Relaxed structures: Pnma HfSi(110) on Pmc21 AlGaN2(010) [wurtzite (10-10)]

2 cells of HfSi(110) on 5 of AlGaN2(010), with [001] along [001]; the film is strained by +0.5% and −2.5% in the plane and +0.8% along its normal. The learned potential PET-MAD placed the film on the substrate, for up to three pairs of terminations. DFT then relaxed up to 6 Å on each side of the interface, with the rest of the substrate held and the rest of the film rigid, and the same atoms of each slab alone.

The interface (40 Al, 40 Ga, 28 Hf, 80 N and 28 Si atoms), relaxed in r2SCAN+rVV10:
216
Lattice="0 5.0877 0 -15.7073 0 0 0 0 46.08" pbc="T T F"
N -12.566 1.965 6.91
N -9.424 1.965 6.91
N -6.283 1.965 6.91
N -3.141 1.965 6.91
N 0 1.965 6.91
Ga -12.566 0.17 7.123
Ga -9.425 0.17 7.123
Ga -6.283 0.17 7.123
Ga -3.142 0.17 7.123
Ga 0 0.17 7.123
Al -14.135 2.531 7.672
Al -10.994 2.531 7.672
Al -7.853 2.531 7.672
Al -4.711 2.531 7.672
Al -1.57 2.531 7.672
N -14.136 4.422 7.779
N -10.995 4.422 7.779
N -7.853 4.422 7.779
N -4.712 4.422 7.779
N -1.57 4.422 7.779
N -14.137 1.895 9.514
N -10.995 1.895 9.514
N -7.854 1.895 9.514
N -4.713 1.895 9.514
N -1.571 1.895 9.514
Al -14.136 0.012 9.598
Al -10.995 0.012 9.598
Al -7.854 0.012 9.598
Al -4.712 0.012 9.598
Al -1.571 0.012 9.598
Ga -12.566 2.53 10.442
Ga -9.425 2.53 10.442
Ga -6.283 2.53 10.442
Ga -3.142 2.53 10.442
Ga -0.001 2.53 10.442
N -12.566 4.499 10.423
N -9.425 4.499 10.423
N -6.283 4.499 10.423
N -3.142 4.499 10.423
N 0 4.499 10.423
Ga -12.566 0.002 12.281
Ga -9.424 0.002 12.281
Ga -6.283 0.002 12.281
Ga -3.142 0.002 12.281
Ga 0 0.002 12.281
N -12.566 1.963 12.31
N -9.424 1.963 12.31
N -6.283 1.963 12.31
N -3.142 1.963 12.31
N 0 1.963 12.31
Al -14.137 2.544 13.182
Al -10.995 2.544 13.182
Al -7.854 2.544 13.182
Al -4.712 2.544 13.182
Al -1.571 2.544 13.182
N -14.137 4.433 13.22
N -10.995 4.433 13.22
N -7.854 4.433 13.22
N -4.712 4.433 13.22
N -1.571 4.433 13.22
N -14.137 1.889 14.948
N -10.995 1.889 14.948
N -7.854 1.889 14.948
N -4.712 1.889 14.948
N -1.571 1.889 14.948
Al -14.137 0 14.985
Al -10.995 0 14.985
Al -7.854 0 14.985
Al -4.712 0 14.985
Al -1.571 0 14.985
Ga -12.566 2.546 15.886
Ga -9.424 2.546 15.886
Ga -6.283 2.546 15.886
Ga -3.142 2.546 15.886
Ga 0 2.546 15.886
N -12.566 4.507 15.857
N -9.424 4.507 15.857
N -6.283 4.507 15.857
N -3.142 4.507 15.857
N 0 4.507 15.857
Ga -12.566 0.002 17.716
Ga -9.424 0.002 17.716
Ga -6.283 0.002 17.716
Ga -3.142 0.002 17.716
Ga 0 0.002 17.716
N -12.566 1.963 17.745
N -9.424 1.963 17.745
N -6.283 1.963 17.745
N -3.142 1.963 17.745
N 0 1.963 17.745
Al -14.137 2.544 18.617
Al -10.995 2.544 18.617
Al -7.854 2.544 18.617
Al -4.712 2.544 18.617
Al -1.571 2.544 18.617
N -14.137 4.433 18.655
N -10.995 4.433 18.655
N -7.854 4.433 18.655
N -4.712 4.433 18.655
N -1.571 4.433 18.655
Al -14.137 0 20.42
Al -10.995 0 20.42
Al -7.854 0 20.42
Al -4.712 0 20.42
Al -1.571 0 20.42
N -14.137 1.889 20.383
N -10.995 1.889 20.383
N -7.854 1.889 20.383
N -4.712 1.889 20.383
N -1.571 1.889 20.383
Ga -12.566 2.546 21.321
Ga -9.424 2.546 21.321
Ga -6.283 2.546 21.321
Ga -3.142 2.546 21.321
Ga 0 2.546 21.321
N -12.566 4.507 21.292
N -9.424 4.507 21.292
N -6.283 4.507 21.292
N -3.142 4.507 21.292
N 0 4.507 21.292
Ga -12.532 0.006 23.14
Ga -9.452 0.007 23.139
Ga -3.151 0.002 23.146
Ga 0.001 0.004 23.137
Ga -6.261 0 23.165
N -12.541 1.962 23.173
N -9.442 1.961 23.173
N -6.262 1.966 23.194
N -3.144 1.958 23.176
N -0.011 1.961 23.173
Al -14.126 2.549 24
Al -7.87 2.548 24.009
Al -1.58 2.547 24.042
N -14.116 4.429 24.01
N -7.872 4.43 24.041
Al -10.992 2.548 24.096
Al -4.682 2.544 24.079
N -10.982 4.444 24.139
N -1.585 4.432 24.061
N -4.688 4.44 24.153
N -14.126 1.866 25.735
N -7.884 1.884 25.75
Al -7.915 0.016 25.765
N -1.603 1.867 25.812
Al -14.053 5.076 25.761
Al -1.556 5.074 25.818
N -11.008 1.884 25.882
N -4.648 1.883 25.876
Al -11.044 5.085 25.949
Al -4.674 5.073 25.96
N -15.653 4.45 26.526
Ga -6.294 2.521 26.622
Ga 0.001 2.457 26.693
N -6.344 4.498 26.652
Ga -12.607 2.576 26.764
N -12.609 4.482 26.757
N -9.419 4.501 26.828
Ga -9.413 2.444 26.904
N -3.052 4.503 26.864
Ga -3.097 2.47 26.969
Hf -15.277 4.605 28.517
Si -2.306 4.526 28.586
Hf -7.23 4.56 28.552
Si -9.842 4.497 28.691
Si -14.186 1.97 28.821
Si -6.379 1.962 28.961
Hf -1.231 2.043 29.53
Hf -9.058 2.035 29.673
Hf -12.11 3.35 29.883
Hf -4.222 3.212 30.092
Si -3.43 0.695 30.323
Si -11.322 0.816 30.256
Si -14.691 3.323 30.739
Si -6.817 3.335 30.825
Hf -13.862 0.735 31.208
Hf -5.975 0.708 31.257
Hf -9.086 4.533 31.619
Hf -1.216 4.526 31.654
Si -0.391 1.923 32.103
Si -8.228 1.916 32.151
Si -11.661 4.507 32.322
Si -3.78 4.473 32.388
Hf -10.839 1.999 32.81
Hf -2.964 1.973 32.826
Hf -13.874 3.281 33.297
Hf -6.011 3.271 33.338
Si -13.036 0.811 33.761
Si -5.171 0.804 33.783
Si -8.629 3.335 34.042
Si -0.776 3.335 34.042
Hf -15.649 0.728 34.471
Hf -7.795 0.728 34.471
Hf -10.829 4.548 34.984
Hf -2.975 4.548 34.984
Si -10.006 1.95 35.42
Si -2.152 1.95 35.42
Si -13.419 4.471 35.643
Si -5.565 4.471 35.643
Hf -12.581 2.004 36.141
Hf -4.728 2.004 36.141
Hf -15.626 3.262 36.603
Hf -7.772 3.262 36.603
Si -14.805 0.765 37.014
Si -6.952 0.765 37.014
Si -10.324 3.318 37.466
Si -2.47 3.318 37.466
Hf -9.509 0.736 37.75
Hf -1.655 0.736 37.75
Hf -12.592 4.556 38.156
Hf -4.739 4.556 38.156
Si -11.717 1.938 38.83
Si -3.863 1.938 38.83
Si -15.193 4.608 39.06
Si -7.339 4.608 39.06
Hf -14.296 2.06 39.191
Hf -6.442 2.06 39.191

The strained slab of Pnma HfSi(110) alone (28 Hf and 28 Si atoms), relaxed in r2SCAN+rVV10:
56
Lattice="0 5.0877 0 -15.7073 0 0 0 0 24" pbc="T T F"
Hf -15.154 4.592 6.679
Hf -7.3 4.592 6.679
Si -14.24 2.055 6.804
Si -6.386 2.055 6.804
Si -9.86 4.444 7.036
Si -2.006 4.444 7.036
Hf -8.972 2.002 7.72
Hf -1.118 2.002 7.72
Hf -12.078 3.265 8.126
Hf -4.224 3.265 8.126
Si -11.252 0.77 8.411
Si -3.398 0.77 8.411
Si -14.641 3.305 8.86
Si -6.787 3.305 8.86
Hf -13.81 0.715 9.265
Hf -5.956 0.715 9.265
Hf -9.027 4.536 9.754
Hf -1.173 4.536 9.754
Si -8.181 1.928 10.235
Si -0.328 1.928 10.235
Si -11.6 4.484 10.473
Si -3.746 4.484 10.473
Hf -10.774 1.988 10.926
Hf -2.92 1.987 10.926
Hf -13.833 3.286 11.407
Hf -5.979 3.286 11.407
Si -12.994 0.812 11.855
Si -5.141 0.812 11.855
Si -8.582 3.337 12.145
Si -0.729 3.337 12.145
Hf -15.602 0.73 12.574
Hf -7.748 0.73 12.574
Hf -10.782 4.55 13.087
Hf -2.928 4.55 13.087
Si -9.959 1.952 13.523
Si -2.105 1.952 13.523
Si -13.372 4.473 13.746
Si -5.518 4.473 13.746
Hf -12.534 2.006 14.244
Hf -4.681 2.006 14.244
Hf -15.579 3.264 14.706
Hf -7.725 3.264 14.706
Si -14.758 0.767 15.117
Si -6.904 0.767 15.117
Si -10.277 3.32 15.569
Si -2.423 3.32 15.569
Hf -9.461 0.738 15.852
Hf -1.608 0.738 15.852
Hf -12.545 4.558 16.259
Hf -4.691 4.558 16.259
Si -11.67 1.94 16.933
Si -3.816 1.94 16.933
Si -15.146 4.61 17.163
Si -7.292 4.61 17.163
Hf -14.249 2.062 17.294
Hf -6.395 2.062 17.294

The interface (40 Al, 40 Ga, 28 Hf, 80 N and 28 Si atoms), relaxed in r2SCAN+rVV10:
216
Lattice="0 5.0877 0 -15.7073 0 0 0 0 46.08" pbc="T T F"
N -12.566 1.965 6.705
N -9.424 1.965 6.705
N -6.283 1.965 6.705
N -3.141 1.965 6.705
N 0 1.965 6.705
Ga -12.566 0.17 6.919
Ga -9.425 0.17 6.919
Ga -6.283 0.17 6.919
Ga -3.142 0.17 6.919
Ga 0 0.17 6.919
Al -14.135 2.531 7.468
Al -10.994 2.531 7.468
Al -7.853 2.531 7.468
Al -4.711 2.531 7.468
Al -1.57 2.531 7.468
N -14.136 4.422 7.574
N -10.995 4.422 7.574
N -7.853 4.422 7.574
N -4.712 4.422 7.574
N -1.57 4.422 7.574
N -14.137 1.895 9.309
N -10.995 1.895 9.309
N -7.854 1.895 9.309
N -4.713 1.895 9.309
N -1.571 1.895 9.309
Al -14.136 0.012 9.393
Al -10.995 0.012 9.393
Al -7.854 0.012 9.393
Al -4.712 0.012 9.393
Al -1.571 0.012 9.393
Ga -12.566 2.53 10.237
Ga -9.425 2.53 10.237
Ga -6.283 2.53 10.237
Ga -3.142 2.53 10.237
Ga -0.001 2.53 10.237
N -12.566 4.499 10.219
N -9.425 4.499 10.219
N -6.283 4.499 10.219
N -3.142 4.499 10.219
N 0 4.499 10.219
Ga -12.566 0.002 12.077
Ga -9.424 0.002 12.077
Ga -6.283 0.002 12.077
Ga -3.142 0.002 12.077
Ga 0 0.002 12.077
N -12.566 1.963 12.106
N -9.424 1.963 12.106
N -6.283 1.963 12.106
N -3.142 1.963 12.106
N 0 1.963 12.106
Al -14.137 2.544 12.978
Al -10.995 2.544 12.978
Al -7.854 2.544 12.978
Al -4.712 2.544 12.978
Al -1.571 2.544 12.978
N -14.137 4.433 13.015
N -10.995 4.433 13.015
N -7.854 4.433 13.015
N -4.712 4.433 13.015
N -1.571 4.433 13.015
N -14.137 1.889 14.743
N -10.995 1.889 14.743
N -7.854 1.889 14.743
N -4.712 1.889 14.743
N -1.571 1.889 14.743
Al -14.137 0 14.78
Al -10.995 0 14.78
Al -7.854 0 14.78
Al -4.712 0 14.78
Al -1.571 0 14.78
Ga -12.566 2.546 15.681
Ga -9.424 2.546 15.681
Ga -6.283 2.546 15.681
Ga -3.142 2.546 15.681
Ga 0 2.546 15.681
N -12.566 4.507 15.652
N -9.424 4.507 15.652
N -6.283 4.507 15.652
N -3.142 4.507 15.652
N 0 4.507 15.652
Ga -12.566 0.002 17.512
Ga -9.424 0.002 17.512
Ga -6.283 0.002 17.512
Ga -3.142 0.002 17.512
Ga 0 0.002 17.512
N -12.566 1.963 17.541
N -9.424 1.963 17.541
N -6.283 1.963 17.541
N -3.142 1.963 17.541
N 0 1.963 17.541
Al -14.137 2.544 18.413
Al -10.995 2.544 18.413
Al -7.854 2.544 18.413
Al -4.712 2.544 18.413
Al -1.571 2.544 18.413
N -14.137 4.433 18.45
N -10.995 4.433 18.45
N -7.854 4.433 18.45
N -4.712 4.433 18.45
N -1.571 4.433 18.45
Al -14.137 0 20.215
Al -10.995 0 20.215
Al -7.854 0 20.215
Al -4.712 0 20.215
Al -1.571 0 20.215
N -14.137 1.889 20.178
N -10.995 1.889 20.178
N -7.854 1.889 20.178
N -4.712 1.889 20.178
N -1.571 1.889 20.178
Ga -12.566 2.546 21.116
Ga -9.424 2.546 21.116
Ga -6.283 2.546 21.116
Ga -3.142 2.546 21.116
Ga 0 2.546 21.116
N -12.566 4.507 21.087
N -9.424 4.507 21.087
N -6.283 4.507 21.087
N -3.142 4.507 21.087
N 0 4.507 21.087
Ga -6.289 0.009 22.92
N -6.31 1.958 22.943
Ga -9.427 5.086 22.936
Ga -3.125 0.004 22.96
Ga -0.017 0.005 22.973
N -12.57 1.966 22.99
N -9.416 1.954 22.959
N -3.118 1.964 22.96
N -0.03 1.968 22.972
Ga -12.566 5.086 22.967
Al -4.722 2.552 23.739
Al -10.965 2.542 23.843
Al -7.866 2.542 23.846
Al -14.172 2.555 23.829
N -7.841 4.428 23.846
N -4.725 4.426 23.837
Al -1.575 2.554 23.891
N -14.151 4.444 23.908
N -10.98 4.431 23.877
N -1.577 4.452 23.97
N -4.757 1.861 25.431
N -14.236 1.896 25.582
N -10.904 1.862 25.601
N -7.862 1.872 25.635
Al -7.87 5.063 25.607
Al -4.783 5.086 25.597
N -1.606 1.905 25.702
Al -14.139 5.083 25.705
Al -10.886 5.064 25.677
Al -1.607 5.085 25.797
Ga -12.559 2.49 26.314
Ga -3.252 2.509 26.465
Ga -6.278 2.572 26.45
N -12.49 4.432 26.467
N -9.338 4.491 26.535
N -6.325 4.517 26.572
N -3.263 4.47 26.561
Ga -9.388 2.578 26.72
Ga -0.04 2.6 26.73
N -15.7 4.584 26.686
Si -4.869 1.71 28.305
Si -12.957 1.527 28.422
Hf -4.223 4.258 28.514
Hf -7.308 0.262 28.577
Hf -12.226 4.123 28.573
Hf -15.353 0.245 28.77
Si -14.504 2.907 29.391
Si -6.543 2.969 29.413
Si -9.957 0.374 29.586
Si -2.128 0.415 29.694
Hf -9.128 2.892 30.118
Hf -1.304 2.89 30.244
Hf -12.121 1.616 30.831
Hf -4.322 1.635 30.837
Si -11.301 4.106 31.13
Si -3.501 4.11 31.133
Si -14.803 1.487 31.342
Si -6.963 1.493 31.287
Hf -13.926 4.116 31.867
Hf -6.097 4.136 31.871
Hf -9.152 0.326 32.294
Hf -1.315 0.311 32.327
Si -8.319 2.925 32.746
Si -0.453 2.928 32.773
Si -11.726 0.361 33.106
Si -3.886 0.375 33.105
Hf -10.901 2.857 33.513
Hf -3.054 2.868 33.514
Hf -13.993 1.562 34.002
Hf -6.139 1.562 34.002
Si -13.144 4.038 34.438
Si -5.29 4.038 34.438
Si -8.727 1.488 34.696
Si -0.873 1.488 34.696
Hf -7.878 4.106 35.183
Hf -0.025 4.106 35.183
Hf -10.938 0.283 35.66
Hf -3.084 0.283 35.66
Si -10.105 2.875 36.065
Si -2.252 2.875 36.065
Si -13.536 0.35 36.354
Si -5.683 0.35 36.354
Hf -12.688 2.825 36.818
Hf -4.834 2.825 36.818
Hf -7.872 1.579 37.216
Hf -0.018 1.579 37.216
Si -14.887 4.086 37.897
Si -7.033 4.086 37.897
Si -10.375 1.555 38.164
Si -2.521 1.555 38.164
Hf -9.652 4.133 38.331
Hf -1.799 4.133 38.331
Hf -12.609 0.292 38.805
Hf -4.755 0.292 38.805
Si -11.854 2.853 39.469
Si -4 2.853 39.469

The strained slab of Pnma HfSi(110) alone (28 Hf and 28 Si atoms), relaxed in r2SCAN+rVV10:
56
Lattice="0 5.0877 0 -15.7073 0 0 0 0 25.6" pbc="T T F"
Si -13.015 1.642 7.081
Si -5.161 1.642 7.081
Hf -12.253 4.215 7.724
Hf -4.399 4.215 7.724
Hf -15.204 0.38 8.193
Hf -7.35 0.38 8.193
Si -14.496 2.969 8.345
Si -6.643 2.969 8.345
Si -9.969 0.445 8.632
Si -2.115 0.445 8.632
Hf -9.124 2.941 9.322
Hf -1.27 2.941 9.322
Hf -12.185 1.665 9.708
Hf -4.332 1.665 9.708
Si -11.336 4.139 10.172
Si -3.483 4.139 10.172
Si -14.775 1.613 10.465
Si -6.922 1.613 10.465
Hf -13.94 4.197 10.882
Hf -6.087 4.197 10.882
Hf -9.161 0.39 11.352
Hf -1.307 0.39 11.352
Si -8.31 3.008 11.855
Si -0.456 3.008 11.855
Si -11.75 0.455 12.1
Si -3.896 0.455 12.1
Hf -10.914 2.933 12.534
Hf -3.061 2.933 12.534
Hf -13.991 1.628 13.045
Hf -6.138 1.628 13.045
Si -13.142 4.105 13.481
Si -5.289 4.105 13.481
Si -8.725 1.554 13.739
Si -0.871 1.554 13.739
Hf -7.877 4.172 14.226
Hf -0.023 4.172 14.226
Hf -10.936 0.35 14.703
Hf -3.082 0.35 14.703
Si -10.104 2.941 15.108
Si -2.25 2.941 15.108
Si -13.534 0.417 15.397
Si -5.681 0.417 15.397
Hf -12.686 2.891 15.86
Hf -4.833 2.891 15.86
Hf -7.87 1.645 16.259
Hf -0.017 1.645 16.259
Si -14.885 4.153 16.94
Si -7.031 4.153 16.94
Si -10.373 1.622 17.207
Si -2.519 1.622 17.207
Hf -9.65 4.2 17.374
Hf -1.797 4.2 17.374
Hf -12.607 0.358 17.848
Hf -4.754 0.358 17.848
Si -11.852 2.919 18.512
Si -3.998 2.919 18.512
